Relaxed point defects in Li2HfSe3 (C2/m)

Each is one defect in a periodic cell, named by the atoms that it adds and removes. Nearby atoms may have rearranged, and its site needn't be the most stable one. Unless it was free, the lattice is the bulk crystal's, which may come from another functional.

One Li vacancy (Hf16Li31Se48, charge -1), loosely relaxed in r2SCAN+rVV10:
95
Lattice="-13.2903 0 0.0078 2.2219 11.5055 -6.33 2.2219 -11.5055 -6.33" pbc="T T T"
Li -2.201 0 -12.652
Se -7.782 -1.975 -11.01
Se -1.135 -1.978 -11.018
Se -4.337 0.011 -11.029
Se 2.309 0.001 -11.039
Se -7.774 1.977 -11.011
Se -1.142 1.986 -11.015
Li 3.316 -5.763 -9.469
Hf 0.017 -3.856 -9.492
Hf -6.636 -3.827 -9.484
Hf -9.958 -1.911 -9.474
Hf -3.303 -1.911 -9.496
Li -6.648 0.028 -9.478
Li 0.011 0.007 -9.49
Hf -3.318 1.934 -9.473
Hf 3.346 1.957 -9.53
Hf -6.663 3.835 -9.523
Hf 0.033 3.821 -9.495
Li -3.314 5.755 -9.485
Se -8.804 -7.725 -7.953
Se -2.171 -7.731 -7.96
Se 1.024 -5.737 -7.954
Se -8.813 -3.769 -7.955
Se -2.172 -3.76 -7.966
Se -5.489 -1.976 -7.964
Se 1.152 -1.984 -7.967
Se -5.486 1.999 -7.956
Se 1.157 1.981 -7.955
Se -2.167 3.774 -7.956
Se -8.815 7.741 -7.955
Se -2.169 7.743 -7.964
Se -5.614 -5.747 -7.944
Se -8.949 0.006 -7.936
Se -2.288 0.003 -7.941
Se -8.811 3.78 -7.947
Se -5.612 5.751 -7.935
Se 1.033 5.761 -7.944
Li -11.065 -11.461 -6.313
Li -7.773 -9.565 -6.317
Li -1.073 -9.567 -6.331
Li -4.422 -7.668 -6.323
Li -7.766 -5.764 -6.32
Li -1.079 -5.762 -6.324
Li -11.064 -3.858 -6.316
Li -4.423 -3.826 -6.323
Li -7.75 -1.915 -6.325
Li -1.097 -1.915 -6.322
Li -4.424 0.016 -6.323
Li 2.221 -0.003 -6.328
Li -7.746 1.925 -6.326
Li -1.1 1.925 -6.322
Li -4.423 3.837 -6.324
Li 2.221 3.832 -6.328
Li -7.743 5.76 -6.321
Li -1.104 5.76 -6.326
Li -4.422 7.674 -6.323
Li 2.221 7.683 -6.327
Li -7.746 9.59 -6.32
Li -1.102 9.591 -6.326
Se -6.676 -7.732 -4.686
Se -0.045 -7.725 -4.692
Se -9.872 -5.737 -4.694
Se -3.232 -5.746 -4.702
Se -6.675 -3.759 -4.681
Se -0.034 -3.769 -4.691
Se -9.998 -1.983 -4.68
Se -3.356 -1.977 -4.682
Se -6.559 0.003 -4.705
Se 0.102 0.006 -4.711
Se -10.005 1.98 -4.693
Se -3.361 1.999 -4.69
Se -6.678 3.774 -4.692
Se -0.036 3.78 -4.699
Se -9.88 5.761 -4.704
Se -3.233 5.752 -4.711
Se -6.676 7.744 -4.684
Se -0.033 7.741 -4.691
Li -12.172 -5.764 -3.175
Hf -8.864 -3.856 -3.155
Hf -2.21 -3.827 -3.163
Hf -5.543 -1.91 -3.15
Hf 1.111 -1.911 -3.171
Li -8.858 0.007 -3.155
Li -2.198 0.028 -3.169
Hf -5.529 1.935 -3.174
Hf -8.881 3.819 -3.152
Li -5.532 5.755 -3.161
Hf 1.097 1.956 -3.124
Hf -2.183 3.835 -3.123
Se -7.71 -1.978 -1.626
Se -1.065 -1.976 -1.638
Se -11.156 0 -1.607
Se -4.51 0.011 -1.618
Se -7.703 1.985 -1.63
Se -1.074 1.976 -1.637

One Hf vacancy (Hf15Li32Se48, charge -4), relaxed in r2SCAN+rVV10:
95
Lattice="-13.2903 0 0.0078 2.2219 11.5055 -6.33 2.2219 -11.5055 -6.33" pbc="T T T"
Li -2.191 0.006 -12.622
Li -8.858 0.095 -12.481
Se 2.248 -0.099 -11.114
Se -7.682 1.969 -11.077
Se -7.775 -2.003 -11.028
Se -1.141 -2.01 -11.025
Se -4.324 0.005 -11.025
Se -1.139 1.981 -11.028
Hf -6.692 -3.834 -9.463
Hf 0.064 -3.834 -9.519
Hf -3.314 -1.915 -9.49
Hf 3.331 -1.699 -9.494
Li -6.767 0.076 -9.482
Li 0.137 0.075 -9.5
Hf -3.314 2.019 -9.491
Hf -6.82 3.72 -9.496
Hf 0.191 3.72 -9.485
Li 3.331 5.611 -9.494
Se -2.172 -7.752 -7.958
Se -8.811 -7.736 -7.977
Se -8.842 -3.838 -8.001
Se -2.158 -3.78 -7.971
Se -5.488 -2.01 -7.956
Se 1.146 -2.003 -7.954
Se -2.304 0.005 -7.957
Se -5.49 1.981 -7.954
Se -2.189 3.823 -7.979
Se -5.555 5.774 -7.977
Se -5.599 -5.765 -7.945
Se 1.01 -5.769 -7.937
Se -8.877 -0.1 -7.867
Se 1.055 1.968 -7.906
Se -8.77 3.876 -7.913
Se 1.02 5.771 -7.93
Se -8.808 7.749 -7.949
Se -2.165 7.778 -7.947
Li 2.229 0.093 -6.5
Li -7.843 1.919 -6.509
Li -10.971 3.735 -6.527
Li -7.831 -1.931 -6.412
Li -1.106 -1.905 -6.359
Li -4.438 0.006 -6.359
Li -1.055 1.982 -6.441
Li -4.406 3.836 -6.391
Li -7.722 5.692 -6.421
Li -4.445 -7.669 -6.26
Li -7.747 -5.751 -6.333
Li -11.042 -3.833 -6.332
Li -4.385 -3.844 -6.307
Li -1.104 5.755 -6.318
Li -4.465 7.661 -6.345
Li 2.191 7.673 -6.319
Li -7.746 9.601 -6.293
Li -7.794 -9.524 -6.211
Li -1.129 -5.814 -6.231
Li -1.02 9.575 -6.239
Li -1.008 -9.586 -6.143
Li 2.118 -7.772 -6.122
Se -6.661 -7.682 -4.672
Se -0.081 -7.629 -4.739
Se -9.871 -5.735 -4.722
Se -3.296 -5.731 -4.675
Se -0.043 -3.756 -4.703
Se -6.685 -3.727 -4.705
Se -10.009 -1.992 -4.668
Se -3.353 -1.953 -4.688
Se -6.557 0.009 -4.708
Se 0.095 0.002 -4.71
Se -9.999 1.976 -4.683
Se -3.356 1.981 -4.692
Se -6.678 3.754 -4.694
Se -0.039 3.769 -4.675
Se -9.861 5.737 -4.715
Se -3.251 5.74 -4.706
Se -6.692 7.725 -4.681
Se -0.009 7.668 -4.651
Li -5.536 -5.746 -3.161
Hf -2.227 -3.877 -3.187
Hf -5.536 -1.899 -3.16
Hf 1.109 -1.929 -3.164
Li -8.876 -0.002 -3.171
Li -2.197 -0.002 -3.151
Hf -5.536 1.924 -3.162
Hf 1.109 1.914 -3.165
Hf -8.859 3.834 -3.167
Hf -2.214 3.834 -3.154
Li 1.109 5.733 -3.165
Li -5.536 5.752 -3.161
Hf -8.846 -3.877 -3.135
Se -1.064 -1.992 -1.654
Se -7.719 -1.953 -1.634
Se -11.168 0.002 -1.611
Se -4.516 0.009 -1.614
Se -7.716 1.981 -1.63
Se -1.073 1.976 -1.639
